Relaxed structures from a DFT study of Au on Si's site next to C on Si's site in Si (Fd-3m)

They can include metastable forms, forms that only their symmetry keeps from distorting, and reference structures, such as a clean host or a free molecule. Many lattices were held, and may come from another functional. Learned potentials proposed many of the starting structures, and made any amorphous part.

A supercell with the defect (1 Au, 1 C and 214 Si atoms, charge -1, net moment 2 μB), relaxed in r2SCAN:
216
Lattice="16.3327 0 0 0 0 16.3327 0 -16.3327 0" pbc="T T T"
Si 0.679 -4.661 0.578
Si 3.308 -2.037 0.581
Si 0.615 -15.69 0.653
Si 6.119 -15.654 0.678
Si 11.561 -15.645 0.688
Si 3.39 -12.945 0.672
Si 8.839 -12.925 0.68
Si 14.283 -12.928 0.688
Si 0.68 -10.207 0.677
Si 6.117 -10.203 0.674
Si 11.566 -10.2 0.677
Si 3.394 -7.468 0.67
Si 8.847 -7.477 0.671
Si 14.296 -7.477 0.672
Si 6.111 -4.754 0.67
Si 11.585 -4.751 0.665
Si 8.847 -2.04 0.676
Si 14.317 -1.968 0.651
Si 4.758 -14.292 2.039
Si 10.198 -14.286 2.044
Si 15.645 -14.304 2.031
Si 2.039 -11.575 2.035
Si 7.478 -11.562 2.04
Si 12.927 -11.559 2.043
Si 4.754 -8.835 2.032
Si 10.205 -8.837 2.037
Si 15.654 -8.839 2.034
Si 2.026 -6.058 1.976
Si 7.481 -6.113 2.031
Si 12.935 -6.115 2.033
Si 4.704 -3.385 1.977
Si 10.218 -3.398 2.031
Si 15.641 -3.369 2.003
Si 2.019 -0.667 2.01
Si 7.482 -0.679 2.037
Si 12.937 -0.671 2.033
Si 3.394 -15.658 3.393
Si 8.84 -15.653 3.406
Si 14.282 -15.644 3.409
Si 0.675 -12.936 3.397
Si 6.119 -12.929 3.402
Si 11.566 -12.927 3.405
Si 3.399 -10.207 3.395
Si 8.845 -10.204 3.4
Si 14.293 -10.2 3.403
Si 0.684 -7.45 3.366
Si 6.124 -7.481 3.394
Si 11.572 -7.477 3.397
Si 3.394 -4.751 3.381
Si 8.849 -4.757 3.392
Si 14.303 -4.75 3.384
Si 0.677 -2.035 3.385
Si 6.093 -2.042 3.368
Si 11.573 -2.034 3.396
Si 2.037 -8.832 4.743
Si 4.759 -6.116 4.747
Si 7.476 -3.395 4.742
Si 2.038 -14.295 4.759
Si 7.48 -14.29 4.767
Si 12.926 -14.287 4.773
Si 4.758 -11.567 4.764
Si 10.205 -11.566 4.765
Si 15.651 -11.567 4.763
Si 7.484 -8.843 4.76
Si 12.931 -8.838 4.764
Si 10.21 -6.118 4.759
Si 15.653 -6.116 4.751
Si 2.036 -3.395 4.751
Si 12.938 -3.398 4.752
Si 4.759 -0.681 4.757
Si 10.206 -0.681 4.764
Si 15.653 -0.678 4.758
Si 0.68 -15.656 6.127
Si 6.119 -15.656 6.129
Si 11.566 -15.655 6.132
Si 3.4 -12.936 6.127
Si 8.845 -12.931 6.128
Si 14.293 -12.928 6.132
Si 0.683 -10.206 6.126
Si 6.125 -10.209 6.123
Si 11.571 -10.207 6.125
Si 3.404 -7.486 6.113
Si 8.85 -7.484 6.12
Si 14.299 -7.479 6.123
Si 0.683 -4.762 6.118
Si 6.127 -4.761 6.112
Si 11.578 -4.76 6.12
Si 3.4 -2.042 6.121
Si 8.845 -2.043 6.127
Si 14.296 -2.042 6.123
Si 4.755 -14.299 7.496
Si 10.205 -14.293 7.492
Si 15.653 -14.295 7.492
Si 2.037 -11.587 7.499
Si 7.484 -11.571 7.489
Si 12.931 -11.566 7.492
Si 4.762 -8.85 7.482
Si 10.211 -8.846 7.485
Si 15.654 -8.842 7.489
Si 2.046 -6.127 7.477
Si 7.49 -6.122 7.48
Si 12.938 -6.117 7.488
Si 4.768 -3.404 7.478
Si 10.229 -3.4 7.494
Si 15.658 -3.402 7.486
Si 2.041 -0.685 7.49
Si 7.481 -0.686 7.493
Si 12.935 -0.684 7.489
Si 3.404 -10.22 8.848
Si 8.85 -10.211 8.848
Si 6.131 -7.491 8.842
Si 11.577 -7.487 8.846
Si 3.412 -4.772 8.834
Si 8.858 -4.765 8.843
Si 3.396 -15.663 8.865
Si 8.846 -15.658 8.855
Si 14.295 -15.659 8.852
Si 0.684 -12.965 8.881
Si 6.124 -12.938 8.852
Si 11.571 -12.934 8.853
Si 14.299 -10.209 8.853
Si 0.686 -7.48 8.853
Si 14.302 -4.76 8.858
Si 11.605 -2.05 8.878
Si 0.686 -2.049 8.857
Si 6.116 -2.046 8.857
Si 7.48 -14.3 10.22
Si 12.934 -14.297 10.213
Si 4.758 -11.585 10.217
Si 10.209 -11.572 10.213
Si 15.653 -11.579 10.216
Si 2.045 -8.855 10.206
Si 7.49 -8.852 10.209
Si 12.938 -8.842 10.215
Si 4.772 -6.131 10.201
Si 10.223 -6.122 10.21
Si 15.667 -6.108 10.224
Si 2.06 -3.419 10.201
Si 7.495 -3.406 10.203
Si 4.747 -0.695 10.228
Si 10.218 -0.687 10.212
Si 15.655 -0.683 10.218
Si 2.026 -14.354 10.271
Si 12.995 -3.393 10.267
Si 6.11 -15.663 11.579
Si 11.582 -15.664 11.579
Si 3.393 -12.952 11.582
Si 8.849 -12.939 11.575
Si 14.301 -12.948 11.58
Si 0.683 -10.216 11.573
Si 6.127 -10.22 11.572
Si 11.578 -10.213 11.573
Si 3.413 -7.499 11.561
Si 8.859 -7.49 11.568
Si 14.302 -7.474 11.573
Si 6.139 -4.772 11.561
Si 11.59 -4.758 11.574
Si 0.695 -4.739 11.593
Si 3.379 -2.054 11.594
Si 8.852 -2.045 11.571
Si 0.677 -15.753 11.666
Si 14.391 -2.042 11.662
Si 4.703 -14.353 12.949
Si 10.217 -14.3 12.934
Si 2.035 -11.583 12.94
Si 7.476 -11.589 12.937
Si 12.938 -11.58 12.933
Si 4.768 -8.855 12.929
Si 10.23 -8.836 12.932
Si 15.658 -8.845 12.93
Si 2.06 -6.13 12.912
Si 7.495 -6.129 12.927
Si 12.996 -6.063 12.941
Si 4.772 -3.418 12.913
Si 10.22 -3.401 12.932
Si 7.485 -0.686 12.932
Si 15.638 -14.331 12.961
Si 12.963 -0.675 12.953
Si 15.923 -3.242 13.084
Si 1.889 -0.945 13.084
C 0.872 -2.222 14.099
Si 3.306 -15.751 14.295
Si 8.847 -15.656 14.293
Si 0.674 -12.953 14.299
Si 6.092 -12.964 14.292
Si 11.577 -12.941 14.299
Si 3.4 -10.213 14.292
Si 8.847 -10.206 14.289
Si 14.296 -10.21 14.291
Si 0.686 -7.475 14.284
Si 6.117 -7.477 14.287
Si 11.605 -7.453 14.284
Si 8.852 -4.762 14.288
Si 3.377 -4.736 14.277
Si 14.391 -4.665 14.29
Si 6.115 -2.046 14.287
Si 11.584 -2.04 14.292
Si 14.319 -15.693 14.355
Si 1.887 -3.239 15.381
Au 15.88 -0.926 15.425
Si 2.04 -8.842 15.647
Si 7.482 -8.84 15.649
Si 12.936 -8.841 15.648
Si 4.746 -6.103 15.638
Si 10.219 -6.118 15.647
Si 15.656 -6.109 15.647
Si 7.485 -3.399 15.646
Si 2.012 -14.33 15.668
Si 7.481 -14.294 15.652
Si 12.943 -14.307 15.66
Si 4.757 -11.576 15.654
Si 10.209 -11.569 15.652
Si 15.652 -11.575 15.654
Si 12.966 -3.372 15.66
Si 4.754 -0.68 15.651
Si 10.214 -0.681 15.651

A supercell with the defect (1 Au, 1 C and 62 Si atoms, charge -1, net moment 2 μB), relaxed in r2SCAN:
64
Lattice="10.8884 0 0 0 0 10.8885 0 -10.8885 0" pbc="T T T"
Si 6.122 -10.221 0.689
Si 3.409 -7.51 0.676
Si 8.864 -7.491 0.697
Si 6.155 -4.771 0.675
Si 0.696 -4.749 0.702
Si 3.387 -2.057 0.697
Si 0.676 -10.294 0.761
Si 8.936 -2.041 0.756
Si 2.052 -6.145 2.032
Si 4.781 -3.417 2.027
Si 4.734 -8.891 2.058
Si 10.195 -8.882 2.069
Si 7.543 -6.088 2.055
Si 7.509 -0.68 2.06
Si 10.476 -3.231 2.188
Si 1.905 -0.925 2.178
C 0.886 -2.193 3.196
Si 3.32 -10.294 3.409
Si 0.677 -7.501 3.407
Si 6.129 -7.486 3.402
Si 3.381 -4.746 3.387
Si 8.936 -4.669 3.403
Si 6.13 -2.049 3.405
Si 8.88 -10.254 3.45
Si 1.895 -3.23 4.496
Au 10.406 -0.972 4.567
Si 2.013 -8.882 4.78
Si 7.5 -8.862 4.773
Si 4.752 -6.111 4.768
Si 10.21 -6.112 4.76
Si 7.516 -3.37 4.782
Si 4.763 -0.676 4.762
Si 0.678 -4.668 6.035
Si 3.326 -2.038 6.036
Si 0.63 -10.253 6.096
Si 6.11 -10.199 6.135
Si 3.383 -7.485 6.107
Si 8.841 -7.472 6.129
Si 6.126 -4.75 6.104
Si 8.851 -1.966 6.118
Si 2.026 -6.083 7.43
Si 4.734 -3.39 7.435
Si 10.198 -8.859 7.473
Si 4.743 -8.834 7.487
Si 7.481 -6.102 7.487
Si 10.188 -3.369 7.454
Si 2.024 -0.677 7.465
Si 7.473 -0.672 7.496
Si 0.682 -7.485 8.844
Si 6.127 -7.483 8.843
Si 3.408 -4.768 8.819
Si 8.868 -4.753 8.842
Si 0.679 -2.049 8.842
Si 3.397 -10.219 8.851
Si 8.835 -10.2 8.86
Si 6.123 -2.05 8.851
Si 2.027 -8.89 10.239
Si 7.482 -8.837 10.226
Si 4.769 -6.126 10.203
Si 10.202 -6.113 10.219
Si 2.056 -3.416 10.193
Si 7.539 -3.395 10.237
Si 4.755 -0.704 10.218
Si 10.209 -0.675 10.207

A supercell with the defect (1 Au, 1 C and 62 Si atoms, charge -1, net moment 2 μB), relaxed in HSE06:
64
Lattice="10.8884 0 0 0 0 10.8885 0 -10.8885 0" pbc="T T T"
Si 6.123 -10.222 0.69
Si 3.409 -7.512 0.676
Si 8.865 -7.491 0.698
Si 6.155 -4.771 0.675
Si 0.696 -4.749 0.703
Si 3.386 -2.057 0.699
Si 0.676 -10.297 0.763
Si 8.939 -2.042 0.758
Si 2.054 -6.146 2.03
Si 4.781 -3.418 2.026
Si 4.733 -8.892 2.058
Si 10.196 -8.882 2.07
Si 7.543 -6.087 2.055
Si 7.51 -0.682 2.06
Si 10.482 -3.233 2.188
Si 1.903 -0.93 2.18
C 0.887 -2.199 3.196
Si 3.319 -10.297 3.408
Si 0.677 -7.5 3.407
Si 6.127 -7.485 3.401
Si 3.381 -4.747 3.386
Si 8.938 -4.669 3.402
Si 6.129 -2.049 3.405
Si 8.872 -10.251 3.455
Si 1.894 -3.233 4.491
Au 10.421 -0.98 4.552
Si 2.013 -8.881 4.778
Si 7.496 -8.858 4.774
Si 4.752 -6.11 4.765
Si 10.21 -6.112 4.76
Si 7.518 -3.368 4.78
Si 4.762 -0.676 4.762
Si 0.678 -4.668 6.033
Si 3.323 -2.04 6.033
Si 0.628 -10.25 6.102
Si 6.107 -10.198 6.136
Si 3.383 -7.485 6.107
Si 8.84 -7.471 6.13
Si 6.127 -4.749 6.104
Si 8.851 -1.96 6.118
Si 2.025 -6.082 7.43
Si 4.733 -3.389 7.433
Si 10.196 -8.855 7.476
Si 4.742 -8.833 7.488
Si 7.481 -6.101 7.488
Si 10.19 -3.366 7.453
Si 2.024 -0.678 7.464
Si 7.473 -0.667 7.497
Si 0.682 -7.485 8.845
Si 6.126 -7.483 8.845
Si 3.408 -4.769 8.818
Si 8.868 -4.752 8.842
Si 0.679 -2.048 8.843
Si 3.396 -10.22 8.851
Si 8.834 -10.198 8.862
Si 6.123 -2.05 8.851
Si 2.026 -8.892 10.239
Si 7.481 -8.835 10.227
Si 4.768 -6.126 10.203
Si 10.205 -6.112 10.219
Si 2.057 -3.417 10.192
Si 7.54 -3.394 10.237
Si 4.755 -0.703 10.219
Si 10.209 -0.676 10.208

A supercell with the defect (1 Au, 1 C and 62 Si atoms, charge -1, net moment 2 μB), relaxed in PBEsol:
64
Lattice="10.8884 0 0 0 0 10.8885 0 -10.8885 0" pbc="T T T"
Si 6.121 -10.221 0.689
Si 3.409 -7.508 0.677
Si 8.863 -7.489 0.702
Si 6.157 -4.77 0.676
Si 0.691 -4.75 0.702
Si 3.387 -2.053 0.698
Si 0.674 -10.293 0.766
Si 8.937 -2.037 0.759
Si 2.048 -6.145 2.036
Si 4.779 -3.416 2.029
Si 4.731 -8.892 2.061
Si 10.189 -8.884 2.074
Si 7.545 -6.083 2.061
Si 7.512 -0.674 2.069
Si 10.472 -3.221 2.194
Si 1.905 -0.918 2.179
C 0.892 -2.189 3.191
Si 3.316 -10.292 3.41
Si 0.673 -7.502 3.41
Si 6.134 -7.492 3.401
Si 3.381 -4.748 3.391
Si 8.936 -4.66 3.406
Si 6.131 -2.049 3.407
Si 8.908 -10.272 3.466
Si 1.888 -3.221 4.499
Au 10.432 -1.006 4.539
Si 2.008 -8.883 4.785
Si 7.509 -8.871 4.774
Si 4.754 -6.116 4.773
Si 10.208 -6.11 4.761
Si 7.518 -3.365 4.791
Si 4.763 -0.674 4.762
Si 0.676 -4.661 6.034
Si 3.322 -2.036 6.035
Si 0.615 -10.274 6.062
Si 6.11 -10.199 6.137
Si 3.38 -7.486 6.109
Si 8.839 -7.47 6.132
Si 6.125 -4.749 6.102
Si 8.868 -1.952 6.103
Si 2.021 -6.08 7.427
Si 4.731 -3.388 7.432
Si 10.199 -8.87 7.462
Si 4.741 -8.833 7.489
Si 7.478 -6.096 7.49
Si 10.181 -3.364 7.452
Si 2.015 -0.67 7.461
Si 7.477 -0.677 7.493
Si 0.684 -7.491 8.838
Si 6.127 -7.482 8.844
Si 3.407 -4.768 8.817
Si 8.871 -4.752 8.843
Si 6.127 -2.055 8.847
Si 0.677 -2.048 8.84
Si 3.396 -10.22 8.853
Si 8.833 -10.198 8.859
Si 2.025 -8.891 10.242
Si 7.481 -8.834 10.23
Si 4.767 -6.125 10.205
Si 10.198 -6.118 10.217
Si 2.054 -3.415 10.195
Si 7.543 -3.393 10.24
Si 4.759 -0.711 10.215
Si 10.208 -0.673 10.207

A supercell with the defect (1 Au, 1 C and 62 Si atoms, charge -1, net moment 2 μB), relaxed in RPBE:
64
Lattice="10.8884 0 0 0 0 10.8885 0 -10.8885 0" pbc="T T T"
Si 6.12 -10.221 0.689
Si 3.409 -7.509 0.676
Si 8.864 -7.489 0.7
Si 0.693 -4.752 0.7
Si 6.156 -4.771 0.675
Si 3.391 -2.054 0.695
Si 0.676 -10.292 0.763
Si 8.936 -2.041 0.757
Si 2.05 -6.146 2.034
Si 4.781 -3.417 2.028
Si 4.732 -8.892 2.06
Si 10.192 -8.883 2.072
Si 7.543 -6.085 2.059
Si 7.509 -0.678 2.063
Si 10.473 -3.232 2.185
Si 1.911 -0.919 2.172
C 0.899 -2.201 3.183
Si 3.318 -10.293 3.408
Si 0.676 -7.502 3.408
Si 6.13 -7.488 3.401
Si 3.384 -4.75 3.389
Si 8.936 -4.665 3.403
Si 6.131 -2.05 3.406
Si 8.885 -10.257 3.456
Si 1.897 -3.232 4.499
Au 10.421 -0.994 4.552
Si 2.01 -8.883 4.782
Si 7.502 -8.863 4.774
Si 4.753 -6.115 4.77
Si 10.21 -6.111 4.76
Si 7.518 -3.368 4.787
Si 4.763 -0.675 4.761
Si 0.678 -4.664 6.034
Si 3.324 -2.038 6.036
Si 0.624 -10.256 6.091
Si 6.108 -10.198 6.136
Si 3.381 -7.485 6.107
Si 8.84 -7.469 6.13
Si 6.125 -4.749 6.102
Si 8.851 -1.96 6.121
Si 2.022 -6.081 7.429
Si 4.732 -3.388 7.432
Si 10.196 -8.86 7.472
Si 4.74 -8.832 7.489
Si 7.479 -6.098 7.488
Si 10.185 -3.367 7.454
Si 2.021 -0.674 7.465
Si 7.471 -0.671 7.499
Si 0.684 -7.486 8.842
Si 6.126 -7.482 8.843
Si 3.408 -4.768 8.817
Si 8.869 -4.752 8.843
Si 6.125 -2.054 8.849
Si 0.678 -2.049 8.842
Si 3.397 -10.22 8.853
Si 8.833 -10.198 8.862
Si 2.025 -8.89 10.24
Si 7.48 -8.834 10.23
Si 4.767 -6.125 10.204
Si 10.2 -6.116 10.218
Si 2.056 -3.416 10.194
Si 7.541 -3.393 10.238
Si 4.759 -0.707 10.215
Si 10.209 -0.675 10.207
